Relaxed structures from a DFT study of an adlayer of AlF on Mo(110)

They can include metastable forms and reference structures, such as a clean host or a free molecule. Learned potentials proposed many of the starting structures, and made any amorphous part.

A slab (Al13F13Mo64), relaxed in rev-vdW-DF2 with the first 32 atoms held:
90
Lattice="10.9074 0 0 -3.6358 10.2836 0 0 0 22.5" pbc="T T F"
Mo 0 0 6
Mo 2.727 0 6
Mo 5.454 0 6
Mo 8.181 0 6
Mo -0.909 2.571 6
Mo 1.818 2.571 6
Mo 4.545 2.571 6
Mo 7.272 2.571 6
Mo -1.818 5.142 6
Mo 0.909 5.142 6
Mo 3.636 5.142 6
Mo 6.363 5.142 6
Mo -2.727 7.713 6
Mo 0 7.713 6
Mo 2.727 7.713 6
Mo 5.454 7.713 6
Mo 0.909 1.285 8.226
Mo 3.636 1.285 8.226
Mo 6.363 1.285 8.226
Mo 9.089 1.285 8.226
Mo 0 3.856 8.226
Mo 2.727 3.856 8.226
Mo 5.454 3.856 8.226
Mo 8.181 3.856 8.226
Mo -0.909 6.427 8.226
Mo 1.818 6.427 8.226
Mo 4.545 6.427 8.226
Mo 7.272 6.427 8.226
Mo -1.818 8.998 8.226
Mo 0.909 8.998 8.226
Mo 3.636 8.998 8.226
Mo 6.363 8.998 8.226
Mo 0.018 0.021 10.425
Mo 8.177 0.007 10.43
Mo 4.539 2.561 10.445
Mo 7.265 2.574 10.438
Mo 0.899 5.141 10.438
Mo -2.707 7.711 10.446
Mo 5.459 7.706 10.419
Mo 1.807 10.273 10.437
Mo 1.811 2.577 10.457
Mo 9.98 2.567 10.491
Mo 3.638 5.15 10.452
Mo 6.366 5.141 10.492
Mo 9.084 5.132 10.457
Mo 0.007 7.705 10.454
Mo 2.742 7.729 10.471
Mo -0.903 10.282 10.521
Mo 6.424 9.076 12.536
Mo 6.32 1.232 12.592
Mo 0.003 3.845 12.645
Mo 5.421 3.824 12.649
Mo 2.758 3.882 12.607
Mo 1.832 6.429 12.639
Mo 3.676 9.012 12.622
Mo 3.605 1.269 12.711
Mo 9.075 1.291 12.671
Mo -0.931 6.408 12.687
Mo 7.299 6.478 12.65
Mo -1.802 9.012 12.708
Mo 0.92 1.276 12.758
Mo 8.127 3.838 12.778
Mo 4.571 6.429 12.76
Mo 0.897 8.981 12.752
Al 5.602 7.933 14.594
Al 7.059 2.374 14.707
Al 1.917 2.74 14.74
Al 0.883 5.178 14.695
Al 6.288 5.163 14.749
Al 2.784 7.675 14.746
Al 5.588 0.035 14.78
Al 9.921 2.744 14.811
Al 8.925 5.347 14.833
Al -0.172 7.654 14.808
Al 3.621 5.018 14.871
Al 6.86 10.25 14.927
Al 2.65 0.097 15.287
F 4.345 0.524 15.992
F 9.958 1.388 16.026
F 5.031 4.678 16.016
F 7.54 5.672 16.021
F 5.905 8.952 16.036
F 2.672 9.059 15.969
F -2.64 9.96 16.007
F -1.308 4.098 16.066
F 0.451 6.335 16.084
F 3.14 6.421 16.066
F 2.271 1.774 16.197
F -0.607 8.728 16.164
F 7.075 2.389 16.394

A slab (Al13F13Mo64), relaxed in rev-vdW-DF2 with the first 32 atoms held:
90
Lattice="10.9074 0 0 -3.6358 10.2836 0 0 0 22.5" pbc="T T F"
Mo 0 0 6
Mo 2.727 0 6
Mo 5.454 0 6
Mo 8.181 0 6
Mo -0.909 2.571 6
Mo 1.818 2.571 6
Mo 4.545 2.571 6
Mo 7.272 2.571 6
Mo -1.818 5.142 6
Mo 0.909 5.142 6
Mo 3.636 5.142 6
Mo 6.363 5.142 6
Mo -2.727 7.713 6
Mo 0 7.713 6
Mo 2.727 7.713 6
Mo 5.454 7.713 6
Mo 0.909 1.285 8.226
Mo 3.636 1.285 8.226
Mo 6.363 1.285 8.226
Mo 9.089 1.285 8.226
Mo 0 3.856 8.226
Mo 2.727 3.856 8.226
Mo 5.454 3.856 8.226
Mo 8.181 3.856 8.226
Mo -0.909 6.427 8.226
Mo 1.818 6.427 8.226
Mo 4.545 6.427 8.226
Mo 7.272 6.427 8.226
Mo -1.818 8.998 8.226
Mo 0.909 8.998 8.226
Mo 3.636 8.998 8.226
Mo 6.363 8.998 8.226
Mo 5.449 0.008 10.435
Mo 8.203 0.019 10.425
Mo 4.535 2.571 10.439
Mo 6.36 5.122 10.448
Mo 9.088 5.14 10.437
Mo -2.717 7.704 10.446
Mo 2.732 7.712 10.418
Mo 5.47 7.703 10.435
Mo -0.922 10.276 10.443
Mo -0.912 2.577 10.46
Mo 1.802 2.572 10.456
Mo 7.254 2.555 10.484
Mo 3.636 5.139 10.492
Mo 0.91 5.158 10.459
Mo 0.015 7.734 10.476
Mo -3.628 10.28 10.51
Mo 3.7 9.083 12.535
Mo 3.587 1.236 12.605
Mo 8.181 3.829 12.642
Mo -0.888 6.467 12.638
Mo 4.573 6.468 12.64
Mo 0.951 9.031 12.639
Mo 0.886 1.284 12.703
Mo 6.35 1.278 12.661
Mo 2.694 3.832 12.656
Mo 0.031 3.905 12.675
Mo 7.249 6.384 12.656
Mo 1.863 6.455 12.749
Mo 6.362 8.978 12.677
Mo 9.101 1.271 12.763
Mo 5.396 3.823 12.769
Mo -1.843 8.989 12.773
Al -1.791 5.104 14.619
Al 2.908 7.955 14.605
Al 4.363 2.362 14.717
Al 3.617 5.16 14.749
Al 2.785 0.103 14.813
Al -0.669 2.608 14.761
Al 7.246 2.689 14.791
Al 6.256 5.275 14.817
Al 8.052 7.508 14.786
Al 0.066 7.744 14.761
Al 0.961 5.083 14.852
Al 4.311 10.23 14.945
Al 7.256 10.086 14.989
F 1.391 0.543 15.962
F 7.239 1.324 15.989
F 6.933 4.025 16.047
F 2.343 4.723 16.015
F 4.885 5.637 16.01
F 3.451 8.895 16.045
F -0.155 9.117 15.999
F 8.698 6.153 16.056
F 0.423 6.453 16.05
F 7.553 8.541 16.123
F 5.772 10.222 16.055
F 4.35 2.402 16.403
F -0.826 2.755 16.442

A slab (Al14F14Mo64), relaxed in rev-vdW-DF2 with the first 32 atoms held:
92
Lattice="10.9074 0 0 -3.6358 10.2836 0 0 0 22.5" pbc="T T F"
Mo 0 0 6
Mo 2.727 0 6
Mo 5.454 0 6
Mo 8.181 0 6
Mo -0.909 2.571 6
Mo 1.818 2.571 6
Mo 4.545 2.571 6
Mo 7.272 2.571 6
Mo -1.818 5.142 6
Mo 0.909 5.142 6
Mo 3.636 5.142 6
Mo 6.363 5.142 6
Mo -2.727 7.713 6
Mo 0 7.713 6
Mo 2.727 7.713 6
Mo 5.454 7.713 6
Mo 0.909 1.285 8.226
Mo 3.636 1.285 8.226
Mo 6.363 1.285 8.226
Mo 9.089 1.285 8.226
Mo 0 3.856 8.226
Mo 2.727 3.856 8.226
Mo 5.454 3.856 8.226
Mo 8.181 3.856 8.226
Mo -0.909 6.427 8.226
Mo 1.818 6.427 8.226
Mo 4.545 6.427 8.226
Mo 7.272 6.427 8.226
Mo -1.818 8.998 8.226
Mo 0.909 8.998 8.226
Mo 3.636 8.998 8.226
Mo 6.363 8.998 8.226
Mo 1.818 2.571 10.43
Mo 7.272 2.571 10.431
Mo 3.627 5.145 10.447
Mo 9.08 5.145 10.447
Mo -2.727 7.713 10.449
Mo 2.726 7.713 10.449
Mo -3.627 10.281 10.447
Mo 1.827 10.28 10.446
Mo 2.741 0.009 10.457
Mo 8.195 0.009 10.457
Mo -0.908 2.572 10.452
Mo 4.544 2.571 10.453
Mo 0.895 5.133 10.457
Mo 6.349 5.133 10.458
Mo 0 7.713 10.455
Mo 5.454 7.713 10.455
Mo 0.911 1.268 12.65
Mo 3.641 1.31 12.671
Mo 6.365 1.268 12.65
Mo 9.094 1.311 12.671
Mo -0.005 3.831 12.67
Mo 5.448 3.83 12.671
Mo 2.724 3.872 12.652
Mo 8.178 3.872 12.652
Mo -0.908 6.396 12.711
Mo 4.546 6.396 12.711
Mo 1.814 6.453 12.672
Mo 7.268 6.453 12.672
Mo -1.816 8.971 12.67
Mo 0.907 9.029 12.711
Mo 3.639 8.971 12.671
Mo 6.361 9.03 12.711
Al 1.818 2.567 14.659
Al 7.272 2.568 14.66
Al 2.522 0.007 14.772
Al 7.976 0.008 14.773
Al 5.236 0.288 14.809
Al 10.69 0.286 14.807
Al -1.593 4.851 14.808
Al 3.86 4.851 14.809
Al 1.122 5.129 14.774
Al 6.576 5.128 14.774
Al -2.72 7.709 14.794
Al 0.008 7.711 14.782
Al 2.734 7.71 14.793
Al 5.46 7.709 14.781
F 2.541 5.224 16.047
F 7.995 5.225 16.047
F -2.531 10.2 16.046
F 2.923 10.201 16.047
F 3.855 0.249 16.054
F 9.306 0.248 16.052
F -0.21 4.892 16.053
F 5.244 4.891 16.053
F -1.348 7.694 16.08
F 1.364 7.734 16.08
F 4.106 7.693 16.081
F 6.816 7.734 16.08
F 1.809 2.575 16.349
F 7.266 2.577 16.349

A slab (Al14F14Mo64), relaxed in rev-vdW-DF2 with the first 32 atoms held:
92
Lattice="10.9074 0 0 -3.6358 10.2836 0 0 0 22.5" pbc="T T F"
Mo 0 0 6
Mo 2.727 0 6
Mo 5.454 0 6
Mo 8.181 0 6
Mo -0.909 2.571 6
Mo 1.818 2.571 6
Mo 4.545 2.571 6
Mo 7.272 2.571 6
Mo -1.818 5.142 6
Mo 0.909 5.142 6
Mo 3.636 5.142 6
Mo 6.363 5.142 6
Mo -2.727 7.713 6
Mo 0 7.713 6
Mo 2.727 7.713 6
Mo 5.454 7.713 6
Mo 0.909 1.285 8.226
Mo 3.636 1.285 8.226
Mo 6.363 1.285 8.226
Mo 9.089 1.285 8.226
Mo 0 3.856 8.226
Mo 2.727 3.856 8.226
Mo 5.454 3.856 8.226
Mo 8.181 3.856 8.226
Mo -0.909 6.427 8.226
Mo 1.818 6.427 8.226
Mo 4.545 6.427 8.226
Mo 7.272 6.427 8.226
Mo -1.818 8.998 8.226
Mo 0.909 8.998 8.226
Mo 3.636 8.998 8.226
Mo 6.363 8.998 8.226
Mo 8.163 0.022 10.442
Mo -1.807 5.121 10.427
Mo 0.926 5.134 10.444
Mo -2.71 7.707 10.423
Mo 0.015 7.709 10.442
Mo 5.442 7.724 10.434
Mo 5.443 0.011 10.456
Mo 1.821 2.554 10.451
Mo 4.54 2.582 10.459
Mo 7.266 2.586 10.463
Mo 9.991 2.561 10.454
Mo 3.636 5.159 10.465
Mo 6.365 5.161 10.461
Mo 2.723 7.718 10.455
Mo -0.904 10.266 10.467
Mo 7.265 10.265 10.455
Mo -0.918 6.384 12.589
Mo 7.276 6.461 12.594
Mo 3.647 9.033 12.644
Mo 6.371 8.962 12.595
Mo 0.898 1.25 12.679
Mo 3.614 1.259 12.737
Mo 6.346 1.338 12.687
Mo 9.082 1.266 12.707
Mo -0.006 3.817 12.659
Mo 2.711 3.829 12.687
Mo 5.436 3.889 12.718
Mo 8.172 3.886 12.71
Mo 1.82 6.4 12.706
Mo 4.572 6.455 12.72
Mo -1.825 8.955 12.703
Mo 0.925 9.019 12.714
Al -0.035 7.565 14.596
Al 2.933 7.688 14.683
Al 1.961 2.422 14.783
Al -0.79 2.497 14.779
Al 4.676 2.514 14.809
Al 7.396 2.563 14.805
Al 0.795 5.036 14.79
Al 3.524 5.082 14.804
Al 8.945 5.381 14.76
Al 6.181 5.476 14.776
Al -3.258 9.942 14.758
Al 4.9 9.969 14.777
Al 2.214 10.259 14.802
Al -0.51 10.059 14.992
F 7.571 5.657 15.992
F 6.29 9.722 15.992
F 1.656 0.019 16.094
F 7.289 0.094 16.062
F 4.596 0.183 16.127
F 0.59 2.522 16.067
F 3.323 2.57 16.105
F 8.782 2.577 16.083
F 6.058 2.671 16.094
F 2.12 5.006 16.076
F -0.629 5.167 16.066
F 4.867 5.305 16.087
F -0.402 8.346 16.114
F 2.835 7.751 16.371

A slab (Al14F14Mo64), relaxed in rev-vdW-DF2 with the first 32 atoms held:
92
Lattice="10.9074 0 0 -3.6358 10.2836 0 0 0 22.5" pbc="T T F"
Mo 0 0 6
Mo 2.727 0 6
Mo 5.454 0 6
Mo 8.181 0 6
Mo -0.909 2.571 6
Mo 1.818 2.571 6
Mo 4.545 2.571 6
Mo 7.272 2.571 6
Mo -1.818 5.142 6
Mo 0.909 5.142 6
Mo 3.636 5.142 6
Mo 6.363 5.142 6
Mo -2.727 7.713 6
Mo 0 7.713 6
Mo 2.727 7.713 6
Mo 5.454 7.713 6
Mo 0.909 1.285 8.226
Mo 3.636 1.285 8.226
Mo 6.363 1.285 8.226
Mo 9.089 1.285 8.226
Mo 0 3.856 8.226
Mo 2.727 3.856 8.226
Mo 5.454 3.856 8.226
Mo 8.181 3.856 8.226
Mo -0.909 6.427 8.226
Mo 1.818 6.427 8.226
Mo 4.545 6.427 8.226
Mo 7.272 6.427 8.226
Mo -1.818 8.998 8.226
Mo 0.909 8.998 8.226
Mo 3.636 8.998 8.226
Mo 6.363 8.998 8.226
Mo -0.903 2.573 10.448
Mo 1.817 2.574 10.436
Mo 7.277 2.569 10.426
Mo 6.343 5.135 10.448
Mo 9.085 5.146 10.45
Mo -2.728 7.718 10.444
Mo 5.444 7.716 10.448
Mo -3.624 10.278 10.444
Mo 2.744 0.007 10.463
Mo 5.464 0.001 10.451
Mo 8.195 0.009 10.453
Mo 4.548 2.575 10.452
Mo 0.9 5.133 10.46
Mo 3.621 5.147 10.45
Mo -0.004 7.706 10.469
Mo 2.718 7.711 10.456
Mo 0.915 1.255 12.647
Mo 6.373 1.278 12.645
Mo 8.195 3.888 12.634
Mo 7.258 6.455 12.643
Mo 3.644 1.31 12.669
Mo 9.109 1.296 12.658
Mo -0.011 3.835 12.714
Mo 5.45 3.824 12.65
Mo 2.723 3.868 12.654
Mo -0.917 6.386 12.707
Mo 4.534 6.393 12.709
Mo 1.797 6.453 12.698
Mo -1.821 8.954 12.686
Mo 0.91 9.043 12.725
Mo 3.629 8.971 12.669
Mo 6.357 9.021 12.699
Al 7.426 2.5 14.623
Al 1.817 2.539 14.662
Al 6.683 5.079 14.723
Al 10.808 0.168 14.796
Al 5.343 0.282 14.821
Al 3.905 4.832 14.802
Al 1.127 5.097 14.804
Al -2.61 7.557 14.8
Al 5.568 7.65 14.773
Al 0.123 7.693 14.782
Al 2.839 7.677 14.802
Al 4.458 10.217 14.756
Al -0.999 10.269 14.772
Al -1.503 4.277 15.05
F 9.431 0.136 16.048
F 8.637 2.843 16.018
F 5.339 4.826 16.016
F 8.092 5.266 15.988
F -2.396 10.152 16.047
F 6.699 0.018 16.082
F 3.97 0.264 16.065
F 2.598 5.202 16.051
F -1.223 7.582 16.064
F 4.225 7.679 16.087
F 6.929 7.691 16.074
F 1.491 7.771 16.092
F -0.139 4.819 16.16
F 1.85 2.549 16.353

A slab (Al14F14Mo64), relaxed in rev-vdW-DF2 with the first 32 atoms held:
92
Lattice="10.9074 0 0 -3.6358 10.2836 0 0 0 22.5" pbc="T T F"
Mo 0 0 6
Mo 2.727 0 6
Mo 5.454 0 6
Mo 8.181 0 6
Mo -0.909 2.571 6
Mo 1.818 2.571 6
Mo 4.545 2.571 6
Mo 7.272 2.571 6
Mo -1.818 5.142 6
Mo 0.909 5.142 6
Mo 3.636 5.142 6
Mo 6.363 5.142 6
Mo -2.727 7.713 6
Mo 0 7.713 6
Mo 2.727 7.713 6
Mo 5.454 7.713 6
Mo 0.909 1.285 8.226
Mo 3.636 1.285 8.226
Mo 6.363 1.285 8.226
Mo 9.089 1.285 8.226
Mo 0 3.856 8.226
Mo 2.727 3.856 8.226
Mo 5.454 3.856 8.226
Mo 8.181 3.856 8.226
Mo -0.909 6.427 8.226
Mo 1.818 6.427 8.226
Mo 4.545 6.427 8.226
Mo 7.272 6.427 8.226
Mo -1.818 8.998 8.226
Mo 0.909 8.998 8.226
Mo 3.636 8.998 8.226
Mo 6.363 8.998 8.226
Mo 5.44 0.008 10.45
Mo 8.164 0.021 10.438
Mo 1.819 2.555 10.447
Mo 4.544 2.587 10.447
Mo -1.802 5.121 10.438
Mo 0.923 5.134 10.45
Mo -2.711 7.703 10.432
Mo 5.438 7.723 10.432
Mo 7.273 2.584 10.46
Mo 9.997 2.558 10.46
Mo 3.634 5.161 10.461
Mo 6.369 5.161 10.459
Mo 0.01 7.707 10.451
Mo 2.716 7.719 10.451
Mo -0.907 10.265 10.461
Mo 7.265 10.265 10.459
Mo -0.911 6.384 12.63
Mo 7.275 6.464 12.6
Mo 3.638 9.041 12.63
Mo 6.359 8.961 12.6
Mo 0.91 1.24 12.699
Mo 3.635 1.295 12.68
Mo 6.354 1.335 12.677
Mo 9.088 1.262 12.712
Mo 0.008 3.807 12.676
Mo 2.727 3.846 12.679
Mo 5.452 3.901 12.699
Mo 8.182 3.88 12.712
Mo 1.81 6.412 12.716
Mo 4.559 6.464 12.703
Mo -1.833 8.961 12.702
Mo 0.916 9.013 12.716
Al -0.161 7.679 14.673
Al 2.89 7.743 14.674
Al 5.724 0.017 14.801
Al 1.819 2.55 14.774
Al 10 2.53 14.798
Al 4.551 2.589 14.775
Al 7.277 2.61 14.799
Al 0.642 5.122 14.801
Al 3.384 5.151 14.816
Al 8.829 5.419 14.781
Al 6.068 5.519 14.776
Al -3.339 9.905 14.776
Al 4.808 10.005 14.781
Al -0.654 10.271 14.818
F 7.443 5.679 16.001
F 6.194 9.744 16.001
F 4.405 0.123 16.078
F 7.153 0.08 16.059
F 0.46 2.472 16.077
F 3.186 2.572 16.083
F 8.64 2.57 16.087
F 5.912 2.671 16.078
F 1.961 5.019 16.077
F -0.786 5.063 16.059
F 4.742 5.287 16.074
F -2.013 10.138 16.074
F 3.025 7.617 16.352
F -0.299 7.815 16.351

A slab (Al16F16Mo64), relaxed in rev-vdW-DF2 with the first 32 atoms held:
96
Lattice="10.9074 0 0 -3.6358 10.2836 0 0 0 22.5" pbc="T T F"
Mo 0 0 6
Mo 2.727 0 6
Mo 5.454 0 6
Mo 8.181 0 6
Mo -0.909 2.571 6
Mo 1.818 2.571 6
Mo 4.545 2.571 6
Mo 7.272 2.571 6
Mo -1.818 5.142 6
Mo 0.909 5.142 6
Mo 3.636 5.142 6
Mo 6.363 5.142 6
Mo -2.727 7.713 6
Mo 0 7.713 6
Mo 2.727 7.713 6
Mo 5.454 7.713 6
Mo 0.909 1.285 8.226
Mo 3.636 1.285 8.226
Mo 6.363 1.285 8.226
Mo 9.089 1.285 8.226
Mo 0 3.856 8.226
Mo 2.727 3.856 8.226
Mo 5.454 3.856 8.226
Mo 8.181 3.856 8.226
Mo -0.909 6.427 8.226
Mo 1.818 6.427 8.226
Mo 4.545 6.427 8.226
Mo 7.272 6.427 8.226
Mo -1.818 8.998 8.226
Mo 0.909 8.998 8.226
Mo 3.636 8.998 8.226
Mo 6.363 8.998 8.226
Mo 0.016 0 10.448
Mo 2.743 0 10.448
Mo 5.47 0 10.448
Mo 8.197 0 10.448
Mo -0.001 7.708 10.438
Mo 2.726 7.708 10.438
Mo 5.453 7.708 10.438
Mo 8.18 7.708 10.438
Mo 1.817 2.569 10.461
Mo 4.544 2.569 10.461
Mo 7.271 2.569 10.461
Mo 9.998 2.569 10.461
Mo 0.899 5.134 10.452
Mo 3.626 5.134 10.452
Mo 6.353 5.134 10.452
Mo 9.08 5.134 10.452
Mo -1.763 9.025 12.641
Mo 0.964 9.025 12.641
Mo 3.691 9.025 12.641
Mo 6.418 9.025 12.641
Mo 0.919 1.304 12.704
Mo 3.646 1.304 12.704
Mo 6.373 1.304 12.704
Mo 9.099 1.304 12.704
Mo -0.008 3.866 12.71
Mo 2.719 3.866 12.71
Mo 5.446 3.866 12.71
Mo 8.173 3.866 12.71
Mo -0.967 6.406 12.678
Mo 1.76 6.406 12.678
Mo 4.487 6.406 12.678
Mo 7.214 6.406 12.678
Al -0.187 7.947 14.604
Al 2.54 7.947 14.604
Al 5.266 7.947 14.604
Al 7.993 7.947 14.604
Al 2.31 0.196 14.816
Al 5.037 0.196 14.816
Al 7.764 0.196 14.816
Al 10.49 0.196 14.816
Al 1.366 2.825 14.824
Al 4.093 2.825 14.824
Al 6.82 2.825 14.824
Al 9.547 2.825 14.824
Al 0.201 5.411 14.93
Al 2.928 5.411 14.93
Al 5.655 5.411 14.93
Al 8.381 5.411 14.93
F -0.046 2.505 16.096
F 2.681 2.505 16.096
F 5.408 2.505 16.096
F 8.135 2.505 16.096
F -1.221 4.854 16.097
F 1.506 4.854 16.097
F 4.233 4.854 16.097
F 6.96 4.854 16.097
F 0.126 7.057 16.101
F 2.853 7.057 16.101
F 5.58 7.057 16.101
F 8.307 7.057 16.101
F -2.724 10.242 16.105
F 0.003 10.241 16.105
F 2.73 10.242 16.105
F 5.457 10.242 16.105

A slab (Al16F16Mo64), relaxed in rev-vdW-DF2 with the first 32 atoms held:
96
Lattice="10.9074 0 0 -3.6358 10.2836 0 0 0 22.5" pbc="T T F"
Mo 0 0 6
Mo 2.727 0 6
Mo 5.454 0 6
Mo 8.181 0 6
Mo -0.909 2.571 6
Mo 1.818 2.571 6
Mo 4.545 2.571 6
Mo 7.272 2.571 6
Mo -1.818 5.142 6
Mo 0.909 5.142 6
Mo 3.636 5.142 6
Mo 6.363 5.142 6
Mo -2.727 7.713 6
Mo 0 7.713 6
Mo 2.727 7.713 6
Mo 5.454 7.713 6
Mo 0.909 1.285 8.226
Mo 3.636 1.285 8.226
Mo 6.363 1.285 8.226
Mo 9.089 1.285 8.226
Mo 0 3.856 8.226
Mo 2.727 3.856 8.226
Mo 5.454 3.856 8.226
Mo 8.181 3.856 8.226
Mo -0.909 6.427 8.226
Mo 1.818 6.427 8.226
Mo 4.545 6.427 8.226
Mo 7.272 6.427 8.226
Mo -1.818 8.998 8.226
Mo 0.909 8.998 8.226
Mo 3.636 8.998 8.226
Mo 6.363 8.998 8.226
Mo 0.893 5.143 10.448
Mo 3.619 5.142 10.448
Mo 6.346 5.142 10.449
Mo 9.073 5.143 10.448
Mo -2.726 7.717 10.438
Mo 0 7.717 10.438
Mo 2.728 7.717 10.438
Mo 5.454 7.717 10.438
Mo 0.01 0.008 10.452
Mo 2.737 0.008 10.452
Mo 5.464 0.008 10.452
Mo 8.191 0.008 10.452
Mo -0.908 2.573 10.461
Mo 1.818 2.573 10.461
Mo 4.546 2.573 10.461
Mo 7.273 2.573 10.461
Mo -0.963 6.401 12.641
Mo 1.763 6.401 12.641
Mo 4.49 6.4 12.642
Mo 7.217 6.401 12.642
Mo 0.917 1.277 12.709
Mo 3.644 1.277 12.709
Mo 6.371 1.277 12.711
Mo 9.098 1.276 12.71
Mo -0.009 3.838 12.704
Mo 2.717 3.838 12.705
Mo 5.444 3.837 12.705
Mo 8.171 3.838 12.705
Mo -1.759 9.019 12.677
Mo 0.968 9.02 12.678
Mo 3.694 9.02 12.678
Mo 6.421 9.019 12.678
Al -2.537 7.479 14.605
Al 0.188 7.479 14.605
Al 2.914 7.478 14.605
Al 5.642 7.478 14.605
Al -0.458 2.317 14.824
Al 2.269 2.315 14.825
Al 4.996 2.315 14.825
Al 7.723 2.316 14.824
Al -1.4 4.946 14.817
Al 1.327 4.945 14.817
Al 4.054 4.945 14.817
Al 6.78 4.945 14.817
Al -2.927 10.016 14.927
Al -0.2 10.015 14.928
Al 2.529 10.014 14.933
Al 5.256 10.014 14.932
F 2.133 0.292 16.096
F 4.86 0.292 16.096
F 7.586 0.29 16.098
F 10.313 0.291 16.097
F 0.956 2.639 16.096
F 3.683 2.639 16.097
F 6.41 2.639 16.097
F 9.136 2.639 16.096
F -0.002 5.183 16.106
F 2.725 5.183 16.106
F 5.452 5.183 16.107
F 8.179 5.184 16.106
F -2.851 8.371 16.101
F -0.124 8.371 16.102
F 2.602 8.371 16.103
F 5.329 8.371 16.102

A slab (Al16F16Mo64), relaxed in rev-vdW-DF2 with the first 32 atoms held:
96
Lattice="10.9074 0 0 -3.6358 10.2836 0 0 0 22.5" pbc="T T F"
Mo 0 0 6
Mo 2.727 0 6
Mo 5.454 0 6
Mo 8.181 0 6
Mo -0.909 2.571 6
Mo 1.818 2.571 6
Mo 4.545 2.571 6
Mo 7.272 2.571 6
Mo -1.818 5.142 6
Mo 0.909 5.142 6
Mo 3.636 5.142 6
Mo 6.363 5.142 6
Mo -2.727 7.713 6
Mo 0 7.713 6
Mo 2.727 7.713 6
Mo 5.454 7.713 6
Mo 0.909 1.285 8.226
Mo 3.636 1.285 8.226
Mo 6.363 1.285 8.226
Mo 9.089 1.285 8.226
Mo 0 3.856 8.226
Mo 2.727 3.856 8.226
Mo 5.454 3.856 8.226
Mo 8.181 3.856 8.226
Mo -0.909 6.427 8.226
Mo 1.818 6.427 8.226
Mo 4.545 6.427 8.226
Mo 7.272 6.427 8.226
Mo -1.818 8.998 8.226
Mo 0.909 8.998 8.226
Mo 3.636 8.998 8.226
Mo 6.363 8.998 8.226
Mo -0.002 0.004 10.449
Mo 2.725 0.004 10.45
Mo 5.452 0.005 10.45
Mo 8.178 0.005 10.45
Mo -0.911 2.575 10.45
Mo 1.817 2.576 10.449
Mo 7.27 2.576 10.45
Mo -1.82 5.147 10.45
Mo 0.907 5.146 10.45
Mo 3.634 5.147 10.45
Mo 6.36 5.146 10.45
Mo -0.001 7.717 10.45
Mo 2.725 7.717 10.45
Mo 5.452 7.718 10.45
Mo 8.178 7.716 10.45
Mo 4.542 2.575 10.45
Mo 0.898 1.262 12.682
Mo 3.625 1.262 12.683
Mo 6.352 1.262 12.683
Mo 9.079 1.262 12.682
Mo -0.01 3.833 12.683
Mo 2.716 3.833 12.683
Mo 5.444 3.833 12.683
Mo 8.17 3.833 12.682
Mo -0.919 6.404 12.682
Mo 1.807 6.404 12.683
Mo 4.534 6.404 12.683
Mo 7.261 6.404 12.682
Mo -1.829 8.975 12.682
Mo 0.898 8.975 12.683
Mo 3.625 8.975 12.683
Mo 6.352 8.975 12.682
Al -0.491 2.36 14.784
Al 2.236 2.359 14.785
Al 4.962 2.361 14.784
Al 7.689 2.361 14.784
Al -1.397 4.931 14.784
Al 1.33 4.931 14.785
Al 4.057 4.931 14.784
Al 6.784 4.933 14.784
Al -2.307 7.502 14.784
Al 0.42 7.502 14.784
Al 3.146 7.502 14.785
Al 5.873 7.503 14.784
Al -3.217 10.072 14.784
Al -0.49 10.072 14.785
Al 2.236 10.074 14.785
Al 4.963 10.073 14.783
F 0.925 2.519 16.083
F 3.653 2.518 16.083
F 6.379 2.518 16.082
F 9.105 2.518 16.082
F 0.02 5.091 16.083
F 2.748 5.09 16.083
F 5.474 5.091 16.082
F 8.2 5.092 16.082
F -0.89 7.661 16.082
F 1.837 7.661 16.083
F 4.564 7.662 16.082
F 7.29 7.662 16.082
F -1.801 10.232 16.083
F 0.928 10.231 16.083
F 3.654 10.231 16.082
F 6.38 10.233 16.082
